Relaxed surfaces of LiCeSeS3Ca2 (Amm2)

Miller indices refer to the conventional cell with roughly a = 4.1 Å, b = 11.5 Å, c = 8.1 Å. A slab's termination, or an adsorbate's site, needn't be the most stable one. Unless it was free, the lattice is the bulk crystal's, which may come from another functional.

A (102) slab (8 Ca, 4 Ce, 4 Li, 12 S and 4 Se atoms, net moment 2 μB), relaxed in r2SCAN with the first 16 atoms held:
32
Lattice="8.1511 0 0 -0.1332 8.15 0 0 0 24.2564" pbc="T T F"
Se 5.84 5.936 10.647
S 1.895 1.927 10.742
S 6.007 1.888 10.74
Li 3.881 3.945 10.714
Ca 8.01 3.937 10.746
S 1.79 6.037 10.74
Ca 3.805 8.073 10.746
Ce 7.916 8.046 10.751
Se 3.79 3.853 13.505
Li 1.831 1.861 13.571
Ca 5.961 1.853 13.604
S 7.892 3.954 13.597
Ca 1.756 5.99 13.604
Ce 5.866 5.963 13.609
S 3.824 7.955 13.597
S 7.864 7.993 13.599
Se 7.915 8.045 7.765
Ce 1.986 2.019 7.935
S 8.071 3.931 7.908
S 3.938 4.003 7.883
S 3.799 8.134 7.908
Ca 5.952 2.028 7.973
Ca 1.93 5.984 7.973
Li 5.764 5.859 8.067
Li 7.946 8.077 16.139
S 5.832 1.9 16.427
Ce 3.778 3.841 16.417
Ca 7.889 3.885 16.369
S 1.804 5.863 16.427
S 5.787 5.883 16.442
Ca 3.756 7.951 16.369
Se 1.752 1.781 16.563

A (010) slab (6 Ca, 3 Ce, 3 Li, 9 S and 3 Se atoms, net moment 3 μB), relaxed in r2SCAN with the first 8 atoms held:
24
Lattice="4.0874 0 0 0 7.9927 0 0 0 30.1592" pbc="T T F"
Ca 2.044 2.03 13.609
S 0 4.037 13.601
S 0 0.041 13.706
Ca 2.044 6.026 13.697
Ce 0 0.025 16.559
Se 2.044 2.168 16.559
Li 0 4.074 16.559
S 2.044 6.033 16.559
S 0 0.077 7.771
Ca 2.044 1.997 7.936
S 0 4.062 7.853
Ca 2.044 6.132 7.882
Li 0 0.089 10.457
S 2.044 2.053 10.725
Ce 0 4.029 10.742
Se 2.044 6.172 10.747
S 0 0.046 19.411
Ca 2.044 2.048 19.509
S 0 4.05 19.526
Ca 2.044 6.033 19.456
Li 0 0.047 22.015
S 2.044 2.079 22.301
Ce 0 4.004 22.313
Se 2.044 6.119 22.403

A (011) slab (8 Ca, 4 Ce, 4 Li, 12 S and 4 Se atoms, net moment 4 μB), relaxed in r2SCAN with the first 12 atoms held:
32
Lattice="7.0522 0 0 0 8.1748 0 0 0 28.7639" pbc="T T F"
S 2.632 0 12.73
S 2.632 4.087 12.73
S 6.2 2.044 12.761
S 6.2 6.131 12.761
Li 5.09 0 14.375
Ca 1.501 2.044 14.388
Li 5.09 4.087 14.375
Ca 1.501 6.131 14.388
Se 4.01 2.044 15.946
Se 4.01 6.131 15.946
S 0.454 0 16.082
S 0.454 4.087 16.082
Ca 5.938 6.073 8.163
Li 2.722 0.067 8.669
Se 1.452 6.163 9.228
Se 1.489 2.019 9.386
S 4.923 8.099 9.488
S 5.002 4.15 9.583
Ce 0.252 0.032 11.127
Ca 3.848 2.085 11.096
Ce 0.295 4.046 11.088
Ca 3.836 6.102 11.217
Ca 6.363 2.012 17.656
Ce 2.833 4.122 17.676
Ca 6.332 6.177 17.754
Ce 2.757 8.121 17.769
S 5.122 0.069 19.28
S 1.599 6.05 19.264
S 1.704 2.135 19.447
S 5.246 4.018 19.365
Li 0.462 4.149 20.053
Ca 4.109 2.019 20.616
